Relaxed structures: Fm-3m Rb2SnCl6(110) on Pm-3m BaSnO3(110)

1 cell of Rb2SnCl6(110) on 3 of BaSnO3(110), with [1-10] along [1-11]; the film is strained by +0.8% and +0.8% in the plane and −0.1% along its normal. The learned potential PET-MAD placed the film on the substrate, for up to three pairs of terminations. DFT then relaxed up to 6 Å on each side of the interface, with the rest of the substrate held and the rest of the film rigid, and the same atoms of each slab alone.

The interface (21 Ba, 36 Cl, 63 O, 12 Rb and 27 Sn atoms), relaxed in r2SCAN+rVV10:
159
Lattice="4.1233 5.8312 0 -8.2465 5.8312 0 0 0 56" pbc="T T F"
O -6.184 4.471 7.011
O -2.061 4.47 7.011
O 2.063 4.471 7.011
Ba -4.122 5.684 8.02
Ba 0.001 5.684 8.02
Ba -4.122 11.515 8.02
O 0.001 2.621 8.164
O -4.122 8.452 8.164
O 0.001 8.452 8.164
Sn -2.06 2.974 8.261
Sn 2.063 2.974 8.261
Sn -2.06 8.805 8.261
O -6.185 7.136 9.459
O -2.061 7.136 9.459
O 2.062 7.136 9.459
O -2.065 4.23 9.832
O 2.058 4.23 9.832
O -2.065 10.061 9.832
O -0.001 0.017 11.091
Ba -0.002 2.889 11.141
Sn -6.185 5.826 11.095
O -4.124 5.848 11.091
Sn -2.062 5.826 11.095
O -0.001 5.848 11.091
Sn 2.061 5.826 11.095
Ba -4.126 8.72 11.141
Ba -0.003 8.72 11.141
O -2.062 1.458 12.564
O -6.185 4.373 12.564
O -2.062 4.373 12.564
O 2.062 4.373 12.564
O -6.185 7.289 12.564
O -2.062 7.289 12.564
Ba 0 0 14.021
O -4.123 2.916 14.021
Sn -2.062 2.916 14.021
O 0 2.916 14.021
Sn 2.062 2.916 14.021
Ba -4.123 5.831 14.021
Ba 0 5.831 14.021
O -4.123 8.747 14.021
Sn -2.062 8.747 14.021
O -2.062 1.458 15.479
O -6.185 4.373 15.479
O -2.062 4.373 15.479
O 2.062 4.373 15.479
O -6.185 7.289 15.479
O -2.062 7.289 15.479
O 0 0 16.937
Ba -4.123 2.916 16.937
Ba 0 2.916 16.937
Sn -6.185 5.831 16.937
O -4.123 5.831 16.937
Sn -2.062 5.831 16.937
O 0 5.831 16.937
Sn 2.062 5.831 16.937
Ba -4.123 8.747 16.937
O -2.062 1.458 18.395
O -6.185 4.373 18.395
O -2.062 4.373 18.395
O 2.062 4.373 18.395
O -6.185 7.289 18.395
O -2.062 7.289 18.395
Ba 0 0 19.853
O -4.123 2.916 19.853
Sn -2.062 2.916 19.853
O 0 2.916 19.853
Sn 2.062 2.916 19.853
Ba -4.123 5.831 19.853
Ba 0 5.831 19.853
O -4.123 8.747 19.853
Sn -2.062 8.747 19.853
O -2.062 1.458 21.31
O -6.185 4.373 21.31
O -2.062 4.373 21.31
O 2.062 4.373 21.31
O -6.185 7.289 21.31
O -2.062 7.289 21.31
O -4.118 5.85 22.743
Ba 0.012 8.734 22.736
Ba 0.01 2.892 22.764
Sn -6.179 5.833 22.761
Sn -2.069 5.828 22.765
Sn 2.065 5.829 22.79
O -0.002 5.866 22.788
Ba -4.14 8.73 22.765
O -4.125 11.644 22.768
O -2.078 4.28 24.072
O -2.006 10.121 24.086
O 2.044 4.345 24.208
O -6.191 7.201 24.301
O -2.126 7.158 24.399
O 2.118 7.176 24.369
O 0.015 2.817 25.547
Sn -2.049 2.956 25.62
O 0.017 8.476 25.586
O -4.153 8.709 25.56
Sn -2.057 8.79 25.613
Sn 2.047 2.938 25.681
Ba -0.065 5.74 25.726
Ba -4.039 11.533 25.732
Ba -4.143 5.672 25.756
O -2.12 4.418 26.902
O -1.998 10.144 26.97
O 1.887 4.482 27.083
Cl -6.049 7.231 27.58
Cl -1.266 1.267 28.101
Cl -0.266 6.303 28.942
Sn 1.82 4.929 29.024
Rb -2.736 3.704 29.458
Cl -4.42 9.456 29.5
Rb -6.825 6.112 30.187
Cl 0.502 3.361 30.365
Cl 2.346 6.096 31.212
Cl -3.583 6.302 31.416
Cl -1.371 9.212 31.464
Rb -4.568 9.233 33.037
Cl -2.43 3.44 33.069
Rb -0.364 6.262 33.073
Sn -4.447 4.805 33.167
Cl -6.471 6.215 33.317
Cl -3.43 6.212 34.866
Cl -1.306 9.213 34.866
Cl 0.753 3.383 34.955
Cl 2.757 6.209 34.955
Rb -2.366 3.339 36.68
Sn 1.755 4.796 36.68
Cl -0.239 6.219 36.679
Rb -6.496 6.258 36.681
Cl -4.495 9.207 36.68
Cl 0.755 3.381 38.404
Cl 2.755 6.212 38.404
Cl -3.428 6.209 38.494
Cl -1.308 9.214 38.494
Cl -2.434 3.376 40.219
Sn -4.43 4.796 40.218
Cl -6.424 6.219 40.218
Rb -0.311 6.258 40.22
Rb -4.427 9.17 40.219
Cl -3.43 6.212 41.943
Cl -1.306 9.213 41.943
Cl 0.753 3.383 42.032
Cl 2.757 6.209 42.032
Cl -0.241 6.213 43.735
Cl -4.496 9.212 43.732
Rb -2.379 3.346 43.754
Sn 1.755 4.796 43.752
Rb -6.482 6.25 43.751
Cl 0.768 3.4 45.506
Cl -3.445 6.179 45.525
Cl 2.745 6.191 45.505
Cl -1.289 9.241 45.529
Rb -0.474 6.378 47.132
Rb -4.263 9.05 47.121
Cl -2.434 3.379 47.259
Sn -4.431 4.796 47.335
Cl -6.428 6.214 47.252
Cl -3.399 6.256 48.959
Cl -1.34 9.172 48.963

The strained slab of Fm-3m Rb2SnCl6(110) alone (36 Cl, 12 Rb and 6 Sn atoms), relaxed in r2SCAN+rVV10:
54
Lattice="4.1233 5.8312 0 -8.2465 5.8312 0 0 0 34.56" pbc="T T F"
Cl 0.72 3.337 6.767
Cl 2.783 6.253 6.767
Sn 1.755 4.792 8.394
Cl -0.241 6.208 8.475
Cl -4.494 9.205 8.47
Rb -2.2 3.216 8.607
Rb -6.661 6.373 8.597
Cl 0.773 3.405 10.201
Cl -3.44 6.189 10.222
Cl 2.739 6.176 10.203
Cl -1.294 9.227 10.221
Cl -2.431 3.377 11.997
Sn -4.429 4.793 11.976
Cl -6.427 6.208 11.994
Rb -0.297 6.247 11.977
Rb -4.44 9.174 11.975
Cl -3.43 6.208 13.696
Cl -1.306 9.209 13.696
Cl 0.753 3.38 13.785
Cl 2.757 6.206 13.786
Rb -2.365 3.335 15.511
Sn 1.755 4.793 15.51
Cl -0.239 6.216 15.51
Rb -6.496 6.254 15.511
Cl -4.495 9.204 15.511
Cl 0.756 3.378 17.235
Cl 2.755 6.208 17.234
Cl -3.428 6.206 17.324
Cl -1.308 9.211 17.324
Cl -2.434 3.373 19.049
Sn -4.43 4.793 19.049
Cl -6.424 6.216 19.048
Rb -0.311 6.254 19.05
Rb -4.427 9.166 19.049
Cl -3.43 6.208 20.773
Cl -1.306 9.209 20.773
Cl 0.753 3.38 20.862
Cl 2.757 6.206 20.863
Rb -2.379 3.343 22.584
Sn 1.755 4.793 22.582
Rb -6.482 6.247 22.581
Cl -0.241 6.21 22.565
Cl -4.495 9.208 22.562
Cl 0.769 3.396 24.337
Cl 2.746 6.188 24.336
Cl -3.445 6.175 24.355
Cl -1.289 9.238 24.36
Rb -0.474 6.374 25.962
Rb -4.263 9.047 25.951
Cl -2.434 3.376 26.089
Cl -6.428 6.211 26.082
Sn -4.431 4.793 26.165
Cl -3.399 6.253 27.789
Cl -1.34 9.169 27.793
